Relaxed structures: Fm-3m MgO(100) on C2/m SrBi2O4(100)

6 cells of MgO(100) on 2 of SrBi2O4(100), with [011] along [001]; the film is strained by +2.0% and −2.3% in the plane and +0.3% along its normal. The learned potential PET-MAD placed the film on the substrate, for up to three pairs of terminations. DFT then relaxed up to 6 Å on each side of the interface, with the rest of the substrate held and the rest of the film rigid, and the same atoms of each slab alone.

The interface (16 Bi, 54 Mg, 86 O and 8 Sr atoms), relaxed in r2SCAN+rVV10:
164
Lattice="0 6.0357 0 -8.6748 0 0 0 0 50.4" pbc="T T F"
Bi -6.505 3.102 7.21
Bi -2.168 3.102 7.21
O -8.671 3.734 7.508
O -4.334 3.734 7.508
O -6.504 5.21 7.554
O -2.167 5.21 7.554
Bi -4.338 5.894 7.636
Bi -0.001 5.894 7.636
O -6.504 2.382 9.105
O -2.166 2.382 9.105
O -4.337 5.843 9.649
O 0.001 5.843 9.649
Sr -8.674 3.428 10.269
Sr -4.336 3.428 10.269
Sr -6.505 0.557 10.79
Sr -2.167 0.557 10.79
O -6.506 4.189 11.419
O -2.169 4.189 11.419
O -4.337 1.597 11.958
O 0 1.597 11.958
Bi -6.506 4.112 13.433
Bi -2.169 4.112 13.433
O -6.506 0.244 13.586
O -2.169 0.244 13.586
O -4.337 4.797 13.58
O 0 4.797 13.58
Bi -4.337 0.891 13.873
Bi 0 0.891 13.873
Bi -4.337 3.786 16.761
Bi 0 3.786 16.761
O -6.506 4.433 17.048
O -2.169 4.433 17.048
O -4.337 5.916 17.054
O 0 5.916 17.054
Bi -6.506 0.565 17.2
Bi -2.169 0.565 17.2
O -4.337 3.08 18.675
O 0 3.08 18.675
O -6.506 0.473 19.203
O -2.168 0.47 19.208
Sr -6.506 4.085 19.819
Sr -2.169 4.124 19.843
Sr -8.664 1.236 20.362
Sr -4.348 1.235 20.36
O -4.432 4.87 21.048
O -8.578 4.873 21.053
O -6.508 2.213 21.514
O -2.166 2.294 21.451
O -8.654 0.996 23.074
O -4.358 0.993 23.063
Bi -4.335 4.872 23.064
Bi 0 4.874 23.068
O -2.168 5.555 23.073
Bi -2.17 1.635 23.367
Bi -6.504 1.65 23.47
O -6.501 5.528 23.682
Mg -6.484 5.411 26.249
O -7.935 0.893 26.407
O -5.03 0.893 26.405
O -2.145 0.884 26.418
O -7.938 3.903 26.402
O -5.028 3.904 26.401
O -2.145 3.902 26.424
Mg -6.482 2.411 26.489
Mg -3.598 2.401 26.474
Mg -0.692 2.4 26.474
Mg -3.587 5.413 26.476
Mg -0.703 5.413 26.477
Mg -7.916 0.875 28.525
Mg -5.049 0.874 28.524
Mg -2.145 0.891 28.548
O -6.482 2.4 28.54
O -3.595 2.397 28.542
O -0.696 2.397 28.542
Mg -7.918 3.922 28.529
Mg -5.048 3.922 28.529
Mg -2.145 3.902 28.545
O -6.482 5.414 28.53
O -3.589 5.415 28.543
O -0.702 5.415 28.544
O -7.928 0.888 30.637
O -5.037 0.888 30.637
O -2.145 0.889 30.64
Mg -6.482 2.398 30.638
Mg -3.595 2.397 30.638
Mg -0.695 2.397 30.638
O -7.928 3.907 30.638
O -5.037 3.907 30.638
O -2.145 3.906 30.639
Mg -6.482 5.416 30.636
Mg -3.593 5.416 30.642
Mg -0.697 5.416 30.642
Mg -7.928 0.889 32.74
Mg -5.037 0.889 32.74
Mg -2.145 0.889 32.74
O -6.482 2.398 32.74
O -3.591 2.398 32.74
O -0.699 2.398 32.74
Mg -7.928 3.907 32.74
Mg -5.037 3.907 32.74
Mg -2.145 3.907 32.74
O -6.482 5.416 32.74
O -3.591 5.416 32.74
O -0.699 5.416 32.74
O -7.928 0.889 34.837
O -5.037 0.889 34.837
O -2.145 0.889 34.837
Mg -6.482 2.398 34.837
Mg -3.591 2.398 34.837
Mg -0.699 2.398 34.837
O -7.928 3.907 34.837
O -5.037 3.907 34.837
O -2.145 3.907 34.837
Mg -6.482 5.416 34.837
Mg -3.591 5.416 34.837
Mg -0.699 5.416 34.837
Mg -7.928 0.889 36.935
Mg -5.037 0.889 36.935
Mg -2.145 0.889 36.935
O -6.482 2.398 36.935
O -3.591 2.398 36.935
O -0.699 2.398 36.935
Mg -7.928 3.907 36.935
Mg -5.037 3.907 36.935
Mg -2.145 3.907 36.935
O -6.482 5.416 36.935
O -3.591 5.416 36.935
O -0.699 5.416 36.935
O -7.93 0.888 39.018
O -5.038 0.888 39.018
O -2.147 0.888 39.018
Mg -6.484 2.397 39.036
Mg -3.593 2.397 39.036
Mg -0.701 2.397 39.036
O -7.93 3.906 39.018
O -5.038 3.906 39.018
O -2.147 3.906 39.018
Mg -6.484 5.415 39.036
Mg -3.593 5.415 39.036
Mg -0.701 5.415 39.036
Mg -7.931 0.889 41.13
Mg -5.039 0.889 41.13
Mg -2.147 0.889 41.13
O -6.485 2.397 41.112
O -3.594 2.397 41.112
O -0.702 2.397 41.112
Mg -7.931 3.907 41.13
Mg -5.039 3.907 41.13
Mg -2.147 3.907 41.13
O -6.485 5.415 41.112
O -3.594 5.415 41.112
O -0.702 5.415 41.112
O -7.931 0.888 43.234
O -5.039 0.888 43.234
O -2.147 0.888 43.234
Mg -6.485 2.397 43.219
Mg -3.594 2.397 43.219
Mg -0.702 2.397 43.219
O -7.931 3.906 43.234
O -5.039 3.906 43.234
O -2.147 3.906 43.234
Mg -6.485 5.415 43.219
Mg -3.594 5.415 43.219
Mg -0.702 5.415 43.219

The strained slab of Fm-3m MgO(100) alone (54 Mg and 54 O atoms), relaxed in r2SCAN+rVV10:
108
Lattice="0 6.0357 0 -8.6748 0 0 0 0 30.24" pbc="T T F"
O -7.926 0.89 6.694
O -5.034 0.89 6.694
O -2.143 0.89 6.694
Mg -6.48 2.399 6.735
Mg -3.588 2.399 6.735
Mg -0.697 2.399 6.735
O -7.926 3.908 6.694
O -5.034 3.908 6.694
O -2.143 3.908 6.694
Mg -6.48 5.417 6.735
Mg -3.588 5.417 6.735
Mg -0.697 5.417 6.735
Mg -7.926 0.89 8.815
Mg -5.034 0.89 8.815
Mg -2.143 0.89 8.815
O -6.48 2.399 8.822
O -3.588 2.399 8.822
O -0.697 2.399 8.822
Mg -7.926 3.908 8.815
Mg -5.034 3.908 8.815
Mg -2.143 3.908 8.815
O -6.48 5.417 8.822
O -3.588 5.417 8.822
O -0.697 5.417 8.822
O -7.925 0.89 10.921
O -5.034 0.89 10.921
O -2.142 0.89 10.921
Mg -6.48 2.399 10.921
Mg -3.588 2.399 10.921
Mg -0.697 2.399 10.921
O -7.925 3.908 10.921
O -5.034 3.908 10.921
O -2.142 3.908 10.921
Mg -6.48 5.417 10.921
Mg -3.588 5.417 10.921
Mg -0.697 5.417 10.921
Mg -7.925 0.89 13.022
Mg -5.034 0.89 13.022
Mg -2.142 0.89 13.022
O -6.479 2.399 13.022
O -3.588 2.399 13.022
O -0.696 2.399 13.022
Mg -7.925 3.908 13.022
Mg -5.034 3.908 13.022
Mg -2.142 3.908 13.022
O -6.479 5.417 13.022
O -3.588 5.417 13.022
O -0.696 5.417 13.022
O -7.925 0.89 15.12
O -5.034 0.89 15.12
O -2.142 0.89 15.12
Mg -6.479 2.399 15.12
Mg -3.588 2.399 15.12
Mg -0.696 2.399 15.12
O -7.925 3.908 15.12
O -5.034 3.908 15.12
O -2.142 3.908 15.12
Mg -6.479 5.417 15.12
Mg -3.588 5.417 15.12
Mg -0.696 5.417 15.12
Mg -7.925 0.89 17.218
Mg -5.034 0.89 17.218
Mg -2.142 0.89 17.218
O -6.479 2.399 17.218
O -3.588 2.399 17.218
O -0.696 2.399 17.218
Mg -7.925 3.908 17.218
Mg -5.034 3.908 17.218
Mg -2.142 3.908 17.218
O -6.479 5.417 17.218
O -3.588 5.417 17.218
O -0.696 5.417 17.218
O -7.927 0.889 19.301
O -5.036 0.889 19.301
O -2.144 0.889 19.301
Mg -6.481 2.398 19.318
Mg -3.59 2.398 19.318
Mg -0.698 2.398 19.318
O -7.927 3.907 19.301
O -5.036 3.907 19.301
O -2.144 3.907 19.301
Mg -6.481 5.416 19.318
Mg -3.59 5.416 19.318
Mg -0.698 5.416 19.318
Mg -7.928 0.89 21.413
Mg -5.036 0.89 21.413
Mg -2.144 0.89 21.413
O -6.482 2.398 21.395
O -3.591 2.398 21.395
O -0.699 2.398 21.395
Mg -7.928 3.908 21.413
Mg -5.036 3.908 21.413
Mg -2.144 3.908 21.413
O -6.482 5.416 21.395
O -3.591 5.416 21.395
O -0.699 5.416 21.395
O -7.928 0.889 23.517
O -5.036 0.889 23.517
O -2.145 0.889 23.517
Mg -6.482 2.398 23.501
Mg -3.591 2.398 23.501
Mg -0.699 2.398 23.501
O -7.928 3.907 23.517
O -5.036 3.907 23.517
O -2.145 3.907 23.517
Mg -6.482 5.416 23.501
Mg -3.591 5.416 23.501
Mg -0.699 5.416 23.501
